Relaxed structures from a DFT study of Zn on Ge's site in Ge (Fd-3m)

They can include metastable forms and reference structures, such as a clean host or a free molecule. Learned potentials proposed many of the starting structures, and made any amorphous part.

A periodic cell (Ge255Zn, charge -2), relaxed in HSE06:
256
Lattice="-11.372 11.372 11.372 11.372 -11.372 11.372 11.372 11.372 -11.372" pbc="T T T"
Ge 8.526 8.534 -8.526
Ge 11.33 11.38 -8.537
Ge 8.537 14.174 -8.537
Ge 7.107 7.108 -7.108
Ge 12.794 7.112 -7.109
Ge 9.96 9.943 -7.099
Ge 7.099 12.803 -7.1
Ge 8.526 5.684 -5.683
Ge 14.213 5.688 -5.689
Ge 5.682 8.525 -5.682
Ge 11.367 8.52 -5.677
Ge 8.526 11.369 -5.69
Ge 5.677 14.21 -5.677
Ge 7.102 4.265 -4.262
Ge 12.795 4.264 -4.263
Ge 4.261 7.104 -4.261
Ge 9.951 7.1 -4.257
Ge 7.107 9.951 -4.265
Ge 4.257 12.794 -4.257
Ge 8.523 2.841 -2.841
Ge 14.22 2.844 -2.841
Ge 5.673 5.676 -2.833
Ge 11.371 5.68 -2.837
Ge 2.833 8.516 -2.833
Ge 8.526 8.526 -2.841
Ge 5.682 11.369 -2.841
Ge 2.837 14.214 -2.837
Ge 7.097 1.423 -1.419
Ge 12.796 1.424 -1.418
Ge 18.506 1.423 -1.419
Ge 1.385 1.457 -1.385
Ge 4.236 4.262 -1.419
Ge 9.947 4.262 -1.418
Ge 15.646 4.262 -1.419
Ge 1.419 7.08 -1.419
Ge 7.102 7.105 -1.422
Ge 12.795 7.106 -1.421
Ge 4.262 9.945 -1.422
Ge 9.951 9.951 -1.423
Ge 1.418 12.79 -1.418
Ge 7.108 12.794 -1.423
Ge 4.263 15.638 -1.42
Ge 1.419 18.489 -1.419
Ge 8.523 0.001 -0.001
Ge 14.22 0.001 0.002
Ge 19.909 0.008 0.042
Zn 0 2.842 0
Ge 5.668 2.843 0
Ge 11.371 2.843 0
Ge 17.075 2.843 0
Ge 2.834 5.677 0.042
Ge 8.523 5.684 0.002
Ge 14.22 5.684 -0.001
Ge -0.001 8.511 0.001
Ge 5.694 8.537 0.005
Ge 11.371 8.529 0
Ge 2.841 11.366 0.002
Ge 8.534 11.377 0.001
Ge -0.001 14.215 0
Ge 5.685 14.215 0
Ge 2.841 17.063 -0.001
Ge -0.001 19.918 0
Ge 1.419 -1.394 1.42
Ge 7.102 -1.42 1.423
Ge 12.795 -1.421 1.421
Ge 4.236 1.424 1.42
Ge 9.947 1.424 1.419
Ge 15.646 1.423 1.42
Ge -1.386 1.457 1.386
Ge 1.385 4.228 1.386
Ge 7.097 4.262 1.42
Ge 12.796 4.262 1.419
Ge -1.42 7.08 1.42
Ge 4.272 7.115 1.412
Ge 9.948 7.106 1.421
Ge 1.419 9.94 1.42
Ge 7.114 9.957 1.421
Ge -1.419 12.79 1.419
Ge 4.263 12.791 1.421
Ge 1.418 15.639 1.419
Ge -1.42 18.489 1.42
Ge 2.833 -2.831 2.834
Ge 8.526 -2.84 2.842
Ge 14.213 -2.846 2.846
Ge 5.673 0.009 2.834
Ge 11.371 0.005 2.838
Ge 17.062 -0.003 2.846
Ge 8.523 2.844 2.842
Ge 14.22 2.841 2.842
Ge 2.834 2.884 2.835
Ge 0.041 5.677 2.835
Ge 5.681 5.688 2.846
Ge 11.372 5.68 2.838
Ge -2.834 8.516 2.834
Ge 2.845 8.524 2.846
Ge 8.53 8.532 2.846
Ge 0.001 11.366 2.842
Ge 5.688 11.373 2.846
Ge -2.838 14.214 2.838
Ge 2.837 14.215 2.838
Ge -0.002 17.063 2.842
Ge 1.419 1.424 4.237
Ge -1.42 4.262 4.237
Ge 7.107 -4.265 4.266
Ge 12.794 -4.267 4.27
Ge 4.261 -1.418 4.262
Ge 9.951 -1.415 4.258
Ge 15.636 -1.421 4.264
Ge 7.102 1.42 4.263
Ge 12.795 1.422 4.264
Ge 4.272 4.255 4.273
Ge 9.948 4.264 4.264
Ge 15.641 4.265 4.263
Ge -4.262 7.104 4.262
Ge 1.411 7.115 4.272
Ge 7.106 7.107 4.264
Ge 12.792 7.1 4.258
Ge -1.423 9.945 4.263
Ge 4.263 9.95 4.264
Ge 9.949 9.952 4.27
Ge -4.258 12.794 4.258
Ge 1.42 12.791 4.264
Ge 7.109 12.792 4.27
Ge -1.422 15.638 4.264
Ge 4.257 15.635 4.258
Ge 8.526 -5.684 5.691
Ge 14.205 -5.696 5.699
Ge 5.682 -2.84 5.683
Ge 11.367 -2.835 5.678
Ge 2.833 0.009 5.674
Ge 8.526 0.001 5.684
Ge 14.213 -0.003 5.689
Ge -0.001 2.843 5.669
Ge 5.694 2.847 5.695
Ge 11.371 2.843 5.686
Ge -2.834 5.676 5.674
Ge 2.845 5.688 5.682
Ge 8.53 5.688 5.689
Ge 14.217 5.684 5.683
Ge -5.683 8.525 5.683
Ge 0.004 8.537 5.695
Ge 5.689 8.532 5.69
Ge 11.376 8.52 5.678
Ge -2.842 11.369 5.683
Ge 2.845 11.374 5.689
Ge 8.538 11.381 5.699
Ge -5.678 14.21 5.678
Ge -0.001 14.215 5.686
Ge 5.677 14.219 5.678
Ge 12.791 -7.11 7.136
Ge 4.265 -4.265 7.108
Ge 9.96 -4.257 7.1
Ge 1.422 -1.42 7.103
Ge 7.107 -1.422 7.109
Ge 12.794 -1.427 7.11
Ge -1.42 1.423 7.098
Ge 4.262 1.42 7.103
Ge 9.951 1.419 7.109
Ge -4.263 4.265 7.103
Ge 1.419 4.262 7.098
Ge 7.114 4.263 7.115
Ge 12.792 4.266 7.109
Ge -7.109 7.108 7.108
Ge -1.423 7.106 7.103
Ge 4.263 7.107 7.107
Ge 9.949 7.112 7.11
Ge 12.783 9.943 7.1
Ge -4.266 9.951 7.109
Ge 1.42 9.957 7.115
Ge 7.11 9.953 7.111
Ge -7.1 12.803 7.1
Ge -1.424 12.794 7.109
Ge 4.269 12.792 7.11
Ge 7.099 15.626 7.1
Ge 8.537 -8.488 8.538
Ge 5.69 -5.684 8.527
Ge 11.33 -5.695 8.538
Ge 2.841 -2.84 8.527
Ge 8.526 -2.848 8.527
Ge -0.002 0.001 8.524
Ge 5.682 0.001 8.527
Ge 11.37 -0.006 8.531
Ge -2.842 2.841 8.524
Ge 2.841 2.844 8.524
Ge 8.534 2.843 8.535
Ge -5.684 5.684 8.527
Ge 0.001 5.684 8.524
Ge 5.688 5.688 8.531
Ge 11.373 5.691 8.531
Ge -8.527 8.534 8.527
Ge -2.842 8.526 8.527
Ge 2.845 8.532 8.531
Ge 8.538 8.541 8.539
Ge -5.691 11.369 8.527
Ge 0 11.377 8.535
Ge 5.698 11.381 8.539
Ge -8.538 14.173 8.538
Ge 1.418 1.424 9.948
Ge -1.419 4.261 9.948
Ge 4.263 4.264 9.949
Ge 1.42 7.106 9.949
Ge 9.986 -7.144 9.987
Ge 7.099 -4.257 9.961
Ge 4.257 -1.415 9.952
Ge 9.952 -1.432 9.953
Ge 7.108 1.419 9.952
Ge 9.953 4.267 9.954
Ge -4.258 7.1 9.952
Ge 7.109 7.112 9.95
Ge -7.1 9.943 9.961
Ge -1.424 9.951 9.952
Ge 4.269 9.952 9.95
Ge 9.952 9.978 9.953
Ge 8.537 -5.695 11.331
Ge -8.538 11.38 11.331
Ge 5.677 -2.835 11.368
Ge 2.837 0.005 11.372
Ge 8.53 -0.006 11.371
Ge -0.001 2.843 11.372
Ge 5.685 2.843 11.372
Ge -2.838 5.68 11.372
Ge 2.837 5.68 11.373
Ge 8.53 5.691 11.374
Ge -5.678 8.52 11.368
Ge -0.001 8.529 11.372
Ge 5.677 8.52 11.377
Ge 7.134 -7.11 12.792
Ge 4.269 -4.266 12.795
Ge 1.42 -1.421 12.796
Ge 7.109 -1.427 12.795
Ge -1.419 1.424 12.797
Ge 4.263 1.422 12.796
Ge -4.264 4.264 12.796
Ge 1.418 4.262 12.797
Ge 7.108 4.266 12.793
Ge -7.11 7.112 12.795
Ge -1.422 7.106 12.796
Ge 4.257 7.1 12.793
Ge 7.099 9.943 12.784
Ge 5.698 -5.696 14.206
Ge 2.845 -2.846 14.214
Ge 0.001 0.001 14.221
Ge 5.688 -0.003 14.214
Ge -2.842 2.844 14.221
Ge 2.841 2.841 14.221
Ge -5.69 5.688 14.214
Ge -0.002 5.684 14.221
Ge 5.682 5.684 14.218
Ge 4.263 -1.421 15.638
Ge 1.419 1.423 15.647
Ge -1.42 4.262 15.647
Ge 4.262 4.265 15.642
Ge 2.845 -0.003 17.063
Ge -0.001 2.843 17.076
Ge -1.42 1.424 18.508
Ge 0.041 0.008 19.91

A periodic cell (Ge255Zn, charge -2), relaxed in r2SCAN:
256
Lattice="-11.352 11.352 11.352 11.352 -11.352 11.352 11.352 11.352 -11.352" pbc="T T T"
Ge 8.51 8.519 -8.511
Ge 11.31 11.363 -8.525
Ge 8.524 14.149 -8.525
Ge 7.094 7.096 -7.095
Ge 12.771 7.1 -7.096
Ge 9.942 9.928 -7.089
Ge 7.088 12.781 -7.089
Ge 8.51 5.674 -5.673
Ge 14.187 5.679 -5.678
Ge 5.671 8.511 -5.672
Ge 11.346 8.507 -5.668
Ge 8.51 11.349 -5.681
Ge 5.667 14.185 -5.668
Ge 7.088 4.258 -4.255
Ge 12.772 4.256 -4.256
Ge 4.252 7.092 -4.253
Ge 9.933 7.089 -4.25
Ge 7.094 9.934 -4.257
Ge 4.249 12.772 -4.25
Ge 8.507 2.836 -2.836
Ge 14.194 2.84 -2.836
Ge 5.662 5.666 -2.828
Ge 11.35 5.671 -2.832
Ge 2.827 8.502 -2.828
Ge 8.51 8.511 -2.836
Ge 5.672 11.349 -2.836
Ge 2.832 14.189 -2.832
Ge 7.083 1.421 -1.417
Ge 12.773 1.421 -1.416
Ge 18.473 1.421 -1.416
Ge 1.375 1.462 -1.375
Ge 4.228 4.255 -1.416
Ge 9.929 4.254 -1.416
Ge 15.618 4.255 -1.417
Ge 1.415 7.067 -1.416
Ge 7.088 7.093 -1.419
Ge 12.772 7.094 -1.418
Ge 4.254 9.928 -1.419
Ge 9.932 9.934 -1.421
Ge 1.415 12.768 -1.416
Ge 7.095 12.771 -1.42
Ge 4.255 15.611 -1.418
Ge 1.416 18.457 -1.417
Ge 8.507 0.001 -0.001
Ge 14.194 0.001 0.002
Ge 19.876 0.011 0.041
Zn -0.001 2.838 0.001
Ge 5.657 2.838 0
Ge 11.351 2.838 0.001
Ge 17.045 2.838 0.001
Ge 2.825 5.665 0.041
Ge 8.507 5.675 0.002
Ge 14.194 5.675 -0.001
Ge -0.001 8.496 0
Ge 5.682 8.521 0.006
Ge 11.351 8.514 0.001
Ge 2.835 11.346 0.002
Ge 8.518 11.357 0.001
Ge -0.001 14.19 0
Ge 5.675 14.19 0.001
Ge 2.835 17.033 -0.001
Ge -0.001 19.884 0.001
Ge 1.415 -1.391 1.417
Ge 7.089 -1.417 1.42
Ge 12.772 -1.418 1.419
Ge 4.228 1.421 1.417
Ge 9.929 1.421 1.417
Ge 15.618 1.421 1.418
Ge -1.377 1.462 1.377
Ge 1.375 4.214 1.376
Ge 7.083 4.255 1.418
Ge 12.773 4.254 1.417
Ge -1.418 7.067 1.417
Ge 4.261 7.1 1.41
Ge 9.93 7.094 1.419
Ge 1.416 9.923 1.418
Ge 7.1 9.939 1.419
Ge -1.418 12.768 1.417
Ge 4.255 12.769 1.419
Ge 1.415 15.612 1.417
Ge -1.418 18.457 1.418
Ge 2.827 -2.826 2.829
Ge 8.51 -2.835 2.837
Ge 14.187 -2.841 2.841
Ge 5.662 0.01 2.829
Ge 11.35 0.005 2.834
Ge 17.032 -0.003 2.841
Ge 8.507 2.84 2.837
Ge 14.194 2.836 2.837
Ge 2.825 2.879 2.827
Ge 0.039 5.665 2.827
Ge 5.669 5.679 2.841
Ge 11.351 5.671 2.834
Ge -2.83 8.502 2.829
Ge 2.839 8.509 2.841
Ge 8.514 8.517 2.841
Ge 0 11.346 2.837
Ge 5.678 11.354 2.841
Ge -2.834 14.189 2.833
Ge 2.832 14.191 2.834
Ge -0.003 17.033 2.837
Ge 1.415 1.421 4.23
Ge -1.418 4.255 4.23
Ge 7.094 -4.258 4.258
Ge 12.77 -4.259 4.263
Ge 4.252 -1.416 4.254
Ge 9.933 -1.413 4.251
Ge 15.608 -1.418 4.257
Ge 7.088 1.418 4.256
Ge 12.772 1.42 4.257
Ge 4.261 4.247 4.263
Ge 9.93 4.256 4.257
Ge 15.613 4.258 4.256
Ge -4.255 7.092 4.254
Ge 1.408 7.1 4.263
Ge 7.093 7.094 4.257
Ge 12.769 7.089 4.251
Ge -1.421 9.928 4.256
Ge 4.255 9.932 4.257
Ge 9.931 9.935 4.263
Ge -4.252 12.772 4.251
Ge 1.417 12.769 4.257
Ge 7.095 12.77 4.263
Ge -1.42 15.611 4.257
Ge 4.249 15.608 4.251
Ge 8.51 -5.673 5.682
Ge 14.179 -5.686 5.689
Ge 5.671 -2.835 5.673
Ge 11.346 -2.831 5.669
Ge 2.827 0.01 5.664
Ge 8.51 0.002 5.673
Ge 14.187 -0.003 5.68
Ge -0.001 2.838 5.659
Ge 5.682 2.843 5.684
Ge 11.351 2.838 5.677
Ge -2.83 5.666 5.664
Ge 2.839 5.679 5.671
Ge 8.514 5.679 5.679
Ge 14.191 5.674 5.674
Ge -5.674 8.511 5.673
Ge 0.004 8.521 5.684
Ge 5.678 8.517 5.68
Ge 11.356 8.507 5.669
Ge -2.838 11.349 5.674
Ge 2.839 11.354 5.679
Ge 8.522 11.362 5.689
Ge -5.67 14.185 5.669
Ge -0.001 14.19 5.677
Ge 5.667 14.195 5.669
Ge 12.767 -7.097 7.123
Ge 4.257 -4.258 7.096
Ge 9.942 -4.251 7.09
Ge 1.419 -1.417 7.09
Ge 7.094 -1.42 7.096
Ge 12.77 -1.424 7.097
Ge -1.418 1.421 7.085
Ge 4.254 1.418 7.09
Ge 9.932 1.417 7.096
Ge -4.257 4.258 7.09
Ge 1.416 4.255 7.085
Ge 7.1 4.256 7.102
Ge 12.769 4.259 7.096
Ge -7.097 7.096 7.096
Ge -1.421 7.093 7.09
Ge 4.255 7.094 7.095
Ge 9.931 7.1 7.097
Ge -4.259 9.934 7.096
Ge 1.417 9.939 7.102
Ge 7.097 9.936 7.099
Ge 12.76 9.928 7.09
Ge -7.091 12.781 7.09
Ge -1.422 12.771 7.096
Ge 4.261 12.77 7.097
Ge 7.088 15.599 7.09
Ge 8.524 -8.473 8.526
Ge 5.68 -5.673 8.512
Ge 11.31 -5.687 8.526
Ge 2.835 -2.835 8.512
Ge 8.51 -2.843 8.512
Ge -0.003 0.001 8.509
Ge 5.672 0.002 8.512
Ge 11.349 -0.006 8.516
Ge -2.838 2.836 8.509
Ge 2.835 2.84 8.509
Ge 8.518 2.839 8.519
Ge -5.674 5.674 8.512
Ge 0 5.675 8.509
Ge 5.678 5.679 8.516
Ge 11.352 5.682 8.516
Ge -8.513 8.519 8.512
Ge -2.838 8.511 8.512
Ge 2.839 8.517 8.516
Ge 8.522 8.526 8.524
Ge -5.683 11.349 8.512
Ge -0.001 11.357 8.52
Ge 5.687 11.362 8.524
Ge -8.527 14.149 8.526
Ge 7.088 -4.252 9.944
Ge 4.249 -1.413 9.935
Ge 9.933 -1.429 9.935
Ge 1.415 1.422 9.93
Ge 7.094 1.417 9.934
Ge -1.418 4.254 9.931
Ge 4.255 4.256 9.931
Ge 9.934 4.26 9.936
Ge -4.252 7.089 9.935
Ge 1.417 7.094 9.931
Ge 7.095 7.1 9.933
Ge -7.091 9.927 9.943
Ge -1.422 9.934 9.934
Ge 4.261 9.935 9.933
Ge 9.934 9.961 9.936
Ge 9.975 -7.138 9.977
Ge 8.524 -5.687 11.312
Ge 5.667 -2.831 11.348
Ge -5.67 8.507 11.348
Ge -8.527 11.363 11.312
Ge 2.832 0.005 11.352
Ge 8.514 -0.006 11.351
Ge -0.001 2.838 11.353
Ge 5.675 2.838 11.353
Ge -2.834 5.671 11.352
Ge 2.832 5.671 11.353
Ge 8.514 5.682 11.354
Ge -0.001 8.514 11.353
Ge 5.667 8.507 11.358
Ge 7.122 -7.097 12.769
Ge 4.261 -4.259 12.772
Ge 1.417 -1.418 12.774
Ge 7.095 -1.424 12.772
Ge -1.418 1.421 12.775
Ge 4.255 1.42 12.774
Ge -4.258 4.256 12.774
Ge 1.415 4.255 12.775
Ge 7.094 4.259 12.771
Ge -7.098 7.1 12.772
Ge -1.42 7.094 12.774
Ge 4.249 7.089 12.77
Ge 7.088 9.928 12.762
Ge 5.687 -5.686 14.181
Ge 2.839 -2.841 14.189
Ge 0 0.001 14.196
Ge 5.678 -0.003 14.189
Ge -2.838 2.84 14.196
Ge 2.835 2.836 14.196
Ge -5.68 5.679 14.189
Ge -0.003 5.675 14.196
Ge 5.672 5.674 14.193
Ge 4.255 -1.418 15.61
Ge 1.416 1.421 15.62
Ge -1.419 4.255 15.62
Ge 4.254 4.258 15.615
Ge 2.839 -0.003 17.034
Ge -0.001 2.838 17.047
Ge -1.418 1.421 18.475
Ge 0.039 0.011 19.878
